Relaxed structures from a DFT study of Mo(NMe2)4 adsorbed on amorphous Si2N2O with 1.7 NH2, 3.4 OH and 3.4 NH per nm²

They can include metastable forms and reference structures, such as a clean host or a free molecule. Learned potentials proposed many of the starting structures, and made any amorphous part.

A slab (C8H48MoN42O18Si35), relaxed in r2SCAN+rVV10 with the first 43 atoms held:
152
Lattice="10.922 0 0 0.0679 10.7905 0 0 0 36" pbc="T T F"
H 0.708 9.594 5
H 10.115 7.177 5.79
N 0.896 10.101 5.853
H 7.609 5.787 5.981
H 4.85 7.588 6.139
H 3.106 3.447 6.18
H 0.412 4.178 6.151
H 6.426 8.573 6.28
H 3.903 5.499 6.486
H 7.761 3.693 6.649
O 9.733 1.228 6.785
H 4.053 0.94 6.923
N 7.094 8.241 6.956
Si 10.594 10.637 6.956
N 2.712 3.195 7.079
Si 4.576 6.609 7.206
Si 7.427 6.565 7.23
Si 10.137 7.73 7.165
N 9.49 9.339 7.226
N 7.232 0.273 7.261
Si 1.631 9.395 7.302
H 3.095 9.39 7.338
N 7.762 3.068 7.436
Si 1.142 3.917 7.402
H 6.286 0.528 7.525
Si 8.35 1.5 7.583
N 0.922 7.84 7.628
Si 3.59 1.934 7.909
Si 7.85 9.495 7.861
N 6.018 6.035 8.082
N 8.939 6.819 8.06
N 0.775 10.541 8.269
N 3.588 7.161 8.469
O 0.424 2.97 8.571
N 1.164 5.246 8.554
Si 1.85 6.815 8.665
O 4.874 2.335 8.835
O 2.588 1.441 9.069
Si 8.107 3.356 9.133
N 8.503 1.684 9.304
N 9.365 4.446 9.44
Si 9.002 6.091 9.548
Si 0.161 4.258 9.594
Si 1.46 0.437 9.607
N 7.651 9.658 9.609
Si 6.164 5.466 9.73
N 6.686 3.827 9.954
Si 3.834 7.173 10.187
Si 7.763 0.536 10.254
Si 5.567 2.564 10.291
O 10.34 6.608 10.286
N 2.103 7.255 10.348
O 2.455 10.036 10.273
N 7.522 6.311 10.392
O 4.795 5.887 10.499
N 0.433 1.038 10.883
N 6.263 1.105 10.972
O 4.387 8.371 11.139
Si 1.814 8.78 11.071
N 0.143 9.108 11.078
O 4.597 3.357 11.305
N 0.43 4.021 11.317
Si 7.957 9.209 11.317
Si 10.429 7.639 11.548
N 8.797 10.727 11.531
Si 10.464 10.612 11.678
Si 0.834 2.417 11.857
Si 8.01 6.42 12.035
N 8.832 7.919 11.967
N 2.45 2.225 12.329
N 6.63 9.328 12.409
Si 5.925 0.173 12.458
Si 3.68 3.366 12.608
N 8.989 5.147 12.735
Si 10.746 5.069 12.704
N 0.365 6.738 12.701
N 2.317 8.67 12.724
Si 3.996 8.96 12.665
N 4.311 10.671 12.776
O 3.184 4.815 13.116
O 10.887 2.155 13.243
N 6.906 6.463 13.32
O 10.711 10.471 13.309
Si 3.238 1.119 13.419
O 6.599 1.006 13.706
Si 6.47 8.115 13.726
O 6.739 3.73 13.795
Si 1.373 7.667 13.775
N 4.36 2.413 13.894
N 4.787 8.169 13.941
Si 7.712 5.03 13.96
N 0.608 4.564 14.147
Si 0.313 0.892 14.216
Si 6.021 2.379 14.36
H 4.267 7.405 14.365
N 1.992 0.681 14.513
Si 2.24 5.002 14.466
H 10.78 9.087 14.504
H 0.312 3.692 14.556
N 2.34 6.671 14.793
O 0.497 8.477 14.899
O 7.396 8.655 14.939
H 2.246 10.735 15.184
H 3.35 3.376 15.439
H 9.512 0.971 15.607
O 10.473 1.018 15.642
N 8.213 5.067 15.577
O 2.81 4.135 15.72
H 8.995 5.652 15.83
H 2.157 6.902 15.763
H 7.307 8.498 15.906
H 5.429 10.032 15.901
N 6.378 2.331 16.035
H 8.236 4.188 16.076
H 4.161 0.511 16.238
H 3.739 9.596 16.167
C 4.543 10.278 16.489
H 6.128 1.504 16.56
H 6.144 3.152 16.577
H 6.022 6.641 16.595
H 9.231 9.777 16.638
H 4.293 6.219 16.704
H 9.357 7.469 17.139
H 7.879 10.765 17.231
C 5.238 6.269 17.258
H 5.504 5.236 17.526
C 8.542 9.931 17.476
N 7.758 8.72 17.709
N 4.812 10.164 17.911
C 8.653 7.594 17.973
H 8.079 6.673 18.087
H 2.745 10.075 18.413
H 9.146 10.205 18.352
H 3.406 0.892 18.515
N 5.144 7.093 18.454
Mo 6.017 8.807 18.622
C 3.664 10.615 18.688
H 3.127 6.562 18.854
H 9.252 7.756 18.88
C 4.107 6.608 19.35
H 4.338 5.592 19.701
H 3.846 10.468 19.755
H 6.265 0.502 20.156
H 4.027 7.261 20.221
N 6.376 9.22 20.472
C 6.573 10.58 20.948
H 6.608 7.23 21.085
H 7.608 10.755 21.272
C 6.733 8.238 21.482
H 5.854 0.003 21.808
H 7.774 8.355 21.816
H 6.094 8.339 22.37

A slab (C8H48MoN42O18Si35), relaxed in r2SCAN+rVV10 with the first 43 atoms held:
152
Lattice="10.922 0 0 0.0679 10.7905 0 0 0 36" pbc="T T F"
H 0.708 9.594 5
H 10.115 7.177 5.79
N 0.896 10.101 5.853
H 7.609 5.787 5.981
H 4.85 7.588 6.139
H 3.106 3.447 6.18
H 0.412 4.178 6.151
H 6.426 8.573 6.28
H 3.903 5.499 6.486
H 7.761 3.693 6.649
O 9.733 1.228 6.785
H 4.053 0.94 6.923
N 7.094 8.241 6.956
Si 10.594 10.637 6.956
N 2.712 3.195 7.079
Si 4.576 6.609 7.206
Si 7.427 6.565 7.23
Si 10.137 7.73 7.165
N 9.49 9.339 7.226
N 7.232 0.273 7.261
Si 1.631 9.395 7.302
H 3.095 9.39 7.338
N 7.762 3.068 7.436
Si 1.142 3.917 7.402
H 6.286 0.528 7.525
Si 8.35 1.5 7.583
N 0.922 7.84 7.628
Si 3.59 1.934 7.909
Si 7.85 9.495 7.861
N 6.018 6.035 8.082
N 8.939 6.819 8.06
N 0.775 10.541 8.269
N 3.588 7.161 8.469
O 0.424 2.97 8.571
N 1.164 5.246 8.554
Si 1.85 6.815 8.665
O 4.874 2.335 8.835
O 2.588 1.441 9.069
Si 8.107 3.356 9.133
N 8.503 1.684 9.304
N 9.365 4.446 9.44
Si 9.002 6.091 9.548
Si 0.161 4.258 9.594
Si 1.459 0.439 9.608
N 7.652 9.654 9.612
Si 6.161 5.466 9.729
N 6.686 3.828 9.954
Si 3.834 7.179 10.187
Si 7.763 0.534 10.251
Si 5.566 2.564 10.292
O 10.337 6.608 10.288
N 2.103 7.257 10.347
O 2.45 10.035 10.271
N 7.521 6.31 10.387
O 4.795 5.892 10.499
N 0.435 1.041 10.886
N 6.262 1.102 10.96
O 4.391 8.381 11.134
Si 1.807 8.781 11.07
N 0.136 9.108 11.079
O 4.608 3.36 11.317
N 0.429 4.016 11.318
Si 7.958 9.21 11.326
N 8.798 10.729 11.532
Si 10.425 7.638 11.552
Si 10.464 10.616 11.678
Si 0.842 2.416 11.867
Si 8 6.409 12.029
N 8.825 7.911 11.975
N 2.459 2.229 12.337
N 6.636 9.338 12.429
Si 5.929 0.186 12.456
Si 3.686 3.375 12.618
N 8.985 5.142 12.736
Si 10.748 5.07 12.696
N 0.369 6.734 12.695
N 2.313 8.677 12.72
Si 3.989 8.977 12.656
N 4.316 10.687 12.772
O 3.17 4.817 13.122
O 10.904 2.155 13.26
N 6.887 6.447 13.304
O 10.715 10.483 13.308
Si 3.248 1.13 13.432
O 6.618 1.043 13.674
Si 6.45 8.094 13.716
Si 1.375 7.665 13.776
N 4.37 2.428 13.907
N 4.777 8.192 13.933
O 6.748 3.773 13.987
Si 7.75 5.059 13.996
Si 0.326 0.888 14.232
N 0.582 4.578 14.158
Si 6.023 2.368 14.413
H 4.247 7.447 14.379
H 10.806 9.133 14.439
N 2.006 0.683 14.523
H 0.327 3.673 14.519
Si 2.224 5.011 14.476
N 2.33 6.676 14.799
O 0.469 8.485 14.861
O 7.311 8.52 15.043
H 2.272 10.773 15.229
H 3.347 3.368 15.404
H 7.923 7.845 15.362
N 8.459 5.308 15.521
H 9.469 5.392 15.538
H 9.537 0.926 15.656
O 10.498 0.981 15.662
O 2.77 4.093 15.701
H 2.251 6.957 15.782
N 6.332 2.126 16.071
H 4.374 6.142 16.212
H 6.131 6.444 16.241
H 5.154 9.93 16.187
H 8.121 4.819 16.336
H 3.489 9.355 16.277
H 6.195 1.196 16.441
H 5.469 4.868 16.727
H 3.812 0.222 16.814
H 6.052 2.815 16.753
C 5.295 5.957 16.761
C 4.234 9.969 16.791
H 0.685 5.939 17.211
H 0.32 8.408 17.272
H 2.165 5.285 17.926
C 1.413 6.069 18.027
N 2.037 7.384 17.959
N 5.172 6.419 18.126
C 1.036 8.442 18.101
H 1.519 9.421 18.084
N 4.436 9.471 18.139
H 6.416 10.218 18.302
H 7.264 6.695 18.377
Mo 3.83 7.709 18.678
C 5.453 10.237 18.835
H 5.082 0.501 18.934
H 6.638 5.133 18.935
C 6.406 6.207 18.864
H 0.866 5.925 18.971
H 0.478 8.345 19.044
H 5.61 9.836 19.838
H 6.316 6.599 19.878
N 3.682 7.609 20.602
H 4.026 5.541 20.66
H 3.162 9.621 20.868
C 3.721 6.348 21.328
C 3.225 8.699 21.448
H 2.743 6.093 21.758
H 2.237 8.493 21.884
H 4.439 6.396 22.158
H 3.92 8.864 22.284

A slab (C8H48MoN42O18Si35), relaxed in r2SCAN+rVV10 with the first 43 atoms held:
152
Lattice="10.922 0 0 0.0679 10.7905 0 0 0 36" pbc="T T F"
H 0.708 9.594 5
H 10.115 7.177 5.79
N 0.896 10.101 5.853
H 7.609 5.787 5.981
H 4.85 7.588 6.139
H 3.106 3.447 6.18
H 0.412 4.178 6.151
H 6.426 8.573 6.28
H 3.903 5.499 6.486
H 7.761 3.693 6.649
O 9.733 1.228 6.785
H 4.053 0.94 6.923
N 7.094 8.241 6.956
Si 10.594 10.637 6.956
N 2.712 3.195 7.079
Si 4.576 6.609 7.206
Si 7.427 6.565 7.23
Si 10.137 7.73 7.165
N 9.49 9.339 7.226
N 7.232 0.273 7.261
Si 1.631 9.395 7.302
H 3.095 9.39 7.338
N 7.762 3.068 7.436
Si 1.142 3.917 7.402
H 6.286 0.528 7.525
Si 8.35 1.5 7.583
N 0.922 7.84 7.628
Si 3.59 1.934 7.909
Si 7.85 9.495 7.861
N 6.018 6.035 8.082
N 8.939 6.819 8.06
N 0.775 10.541 8.269
N 3.588 7.161 8.469
O 0.424 2.97 8.571
N 1.164 5.246 8.554
Si 1.85 6.815 8.665
O 4.874 2.335 8.835
O 2.588 1.441 9.069
Si 8.107 3.356 9.133
N 8.503 1.684 9.304
N 9.365 4.446 9.44
Si 9.002 6.091 9.548
Si 0.161 4.258 9.594
Si 1.458 0.44 9.608
N 7.648 9.663 9.614
Si 6.163 5.466 9.728
N 6.687 3.828 9.954
Si 3.835 7.172 10.188
Si 7.764 0.541 10.26
Si 5.566 2.567 10.291
O 10.336 6.609 10.291
N 2.103 7.255 10.347
O 2.451 10.036 10.271
N 7.522 6.314 10.381
O 4.795 5.886 10.495
N 0.426 1.04 10.884
N 6.269 1.117 10.987
O 4.397 8.363 11.147
Si 1.808 8.78 11.066
N 0.137 9.108 11.073
O 4.579 3.367 11.281
N 0.415 4.02 11.323
Si 7.952 9.214 11.326
N 8.795 10.731 11.54
Si 10.423 7.642 11.552
Si 10.462 10.611 11.678
Si 0.822 2.418 11.865
Si 8.002 6.422 12.021
N 8.825 7.921 11.972
N 2.441 2.229 12.32
N 6.632 9.333 12.431
Si 5.924 0.178 12.469
Si 3.668 3.374 12.587
Si 10.734 5.077 12.712
N 8.978 5.164 12.745
N 0.361 6.745 12.705
N 2.317 8.672 12.716
Si 3.992 8.973 12.66
N 4.307 10.681 12.749
O 3.174 4.821 13.101
O 10.898 2.143 13.266
N 6.852 6.453 13.263
O 10.718 10.464 13.307
Si 3.241 1.127 13.399
O 6.574 0.986 13.748
O 6.791 3.689 13.709
Si 6.447 8.093 13.726
Si 1.381 7.669 13.771
N 4.362 2.421 13.86
Si 7.665 5.046 13.94
N 4.772 8.221 13.974
N 0.604 4.567 14.148
Si 0.334 0.87 14.225
Si 6.016 2.402 14.339
H 4.24 7.46 14.394
N 2.019 0.665 14.508
H 0.322 3.686 14.545
Si 2.24 5.002 14.459
H 10.8 9.094 14.509
N 2.351 6.671 14.782
O 0.531 8.495 14.898
O 7.393 8.4 15.011
H 2.28 10.693 15.149
H 3.377 3.392 15.437
H 9.554 0.854 15.648
N 8.015 5.165 15.591
O 10.511 0.956 15.662
O 2.806 4.129 15.708
H 2.182 6.904 15.754
H 8.427 6.029 15.914
H 7.068 8.758 15.871
N 6.324 2.474 16.014
H 8.429 4.372 16.06
H 7.693 0.162 16.306
H 5.332 10.383 16.254
H 6.342 3.397 16.427
H 5.38 7.101 16.392
H 9.293 7.929 16.486
H 5.899 1.812 16.644
H 5.451 5.36 16.7
H 10.208 6.488 16.988
C 5.148 6.326 17.123
H 4.058 6.288 17.257
C 9.824 7.466 17.319
C 5.458 10.03 17.29
C 7.812 10.544 17.326
H 10.704 8.089 17.53
H 4.717 9.249 17.464
N 6.803 9.5 17.498
H 8.808 10.131 17.491
H 5.172 0.079 17.969
H 7.59 0.592 18.018
N 5.802 6.617 18.385
N 8.973 7.365 18.491
Mo 7.143 7.982 18.703
H 5.875 4.592 19.018
H 9.872 5.586 19.226
C 5.532 5.578 19.365
C 9.624 6.607 19.549
H 4.453 5.494 19.563
H 10.565 7.088 19.854
H 6.034 5.805 20.308
H 8.979 6.544 20.428
N 6.959 8.64 20.509
H 8.954 9.273 20.644
H 4.909 8.228 20.654
C 5.694 8.736 21.217
C 8.025 9.338 21.211
H 5.391 9.781 21.371
H 7.785 10.399 21.365
H 5.765 8.268 22.209
H 8.194 8.894 22.202

A slab (C8H48MoN42O18Si35), relaxed in r2SCAN+rVV10 with the first 43 atoms held:
152
Lattice="10.922 0 0 0.0679 10.7905 0 0 0 36" pbc="T T F"
H 0.708 9.594 5
H 10.115 7.177 5.79
N 0.896 10.101 5.853
H 7.609 5.787 5.981
H 4.85 7.588 6.139
H 3.106 3.447 6.18
H 0.412 4.178 6.151
H 6.426 8.573 6.28
H 3.903 5.499 6.486
H 7.761 3.693 6.649
O 9.733 1.228 6.785
H 4.053 0.94 6.923
N 7.094 8.241 6.956
Si 10.594 10.637 6.956
N 2.712 3.195 7.079
Si 4.576 6.609 7.206
Si 7.427 6.565 7.23
Si 10.137 7.73 7.165
N 9.49 9.339 7.226
N 7.232 0.273 7.261
Si 1.631 9.395 7.302
H 3.095 9.39 7.338
N 7.762 3.068 7.436
Si 1.142 3.917 7.402
H 6.286 0.528 7.525
Si 8.35 1.5 7.583
N 0.922 7.84 7.628
Si 3.59 1.934 7.909
Si 7.85 9.495 7.861
N 6.018 6.035 8.082
N 8.939 6.819 8.06
N 0.775 10.541 8.269
N 3.588 7.161 8.469
O 0.424 2.97 8.571
N 1.164 5.246 8.554
Si 1.85 6.815 8.665
O 4.874 2.335 8.835
O 2.588 1.441 9.069
Si 8.107 3.356 9.133
N 8.503 1.684 9.304
N 9.365 4.446 9.44
Si 9.002 6.091 9.548
Si 0.161 4.258 9.594
Si 1.457 0.441 9.607
N 7.65 9.66 9.615
Si 6.163 5.467 9.73
N 6.687 3.829 9.953
Si 3.832 7.177 10.185
Si 7.764 0.539 10.26
Si 5.567 2.567 10.292
O 10.334 6.613 10.291
N 2.1 7.258 10.346
O 2.447 10.035 10.268
N 7.525 6.31 10.39
O 4.798 5.896 10.5
N 0.432 1.042 10.884
N 6.268 1.112 10.986
O 4.388 8.382 11.126
Si 1.799 8.783 11.063
N 0.129 9.114 11.081
O 4.595 3.372 11.291
N 0.428 4.031 11.316
Si 7.954 9.209 11.329
N 8.792 10.73 11.542
Si 10.423 7.642 11.555
Si 10.461 10.621 11.686
Si 0.838 2.429 11.851
Si 8.013 6.411 12.031
N 8.825 7.917 11.98
N 2.455 2.241 12.319
N 6.632 9.324 12.436
Si 5.924 0.173 12.469
Si 3.688 3.379 12.601
Si 3.975 8.978 12.64
Si 10.747 5.074 12.717
N 0.363 6.745 12.707
N 2.302 8.683 12.712
N 8.987 5.152 12.758
N 4.306 10.68 12.754
O 3.199 4.828 13.114
O 10.892 2.17 13.234
N 6.873 6.448 13.282
O 10.704 10.491 13.321
Si 3.246 1.134 13.402
O 6.583 0.971 13.747
Si 6.418 8.071 13.711
O 6.806 3.682 13.766
Si 1.372 7.678 13.777
N 4.377 2.417 13.872
N 4.747 8.179 13.921
Si 7.681 5.042 13.967
N 0.628 4.567 14.147
Si 0.33 0.915 14.211
Si 6.031 2.376 14.371
H 4.204 7.434 14.354
N 2.007 0.686 14.492
Si 2.259 5.016 14.468
H 10.804 9.119 14.51
H 0.341 3.696 14.562
N 2.352 6.686 14.782
O 0.514 8.5 14.902
O 7.268 8.367 15.082
H 2.254 10.72 15.142
H 3.386 3.408 15.467
H 9.559 1.055 15.637
O 10.521 1.083 15.645
N 8.034 5.213 15.616
O 2.833 4.162 15.726
H 6.907 9.007 15.704
H 4.144 9.619 15.743
H 2.212 6.926 15.758
H 8.418 6.105 15.901
N 6.362 2.397 16.039
H 8.488 4.454 16.103
H 8.883 9.826 16.361
H 6.373 3.306 16.484
H 6.055 1.688 16.694
C 3.951 10.034 16.743
H 4.183 0.293 16.758
H 4.512 7.397 16.821
H 2.863 9.998 16.92
H 8.083 0.489 17.097
C 8.654 10.333 17.309
H 8.614 7.697 17.423
C 4.254 7.886 17.77
N 4.635 9.291 17.787
H 9.617 10.556 17.788
H 3.169 7.776 17.919
N 7.827 9.513 18.175
C 8.429 8.204 18.38
H 4.461 2.62 18.527
H 4.757 7.35 18.579
H 3.724 1.065 18.945
H 6.957 2.859 18.864
H 9.397 8.295 18.894
Mo 6.078 9.938 18.909
N 5.825 1.08 19.036
H 7.777 7.575 18.989
C 4.538 1.748 19.192
H 7.865 1.43 19.388
C 6.909 1.947 19.477
H 4.389 2.109 20.219
H 6.777 2.266 20.521
H 3.831 8.967 20.592
N 5.916 9.159 20.676
H 7.958 9.341 21.117
C 4.643 8.879 21.316
C 7.021 9.088 21.616
H 4.628 7.859 21.724
H 7.119 8.074 22.029
H 4.441 9.567 22.15
H 6.883 9.774 22.465
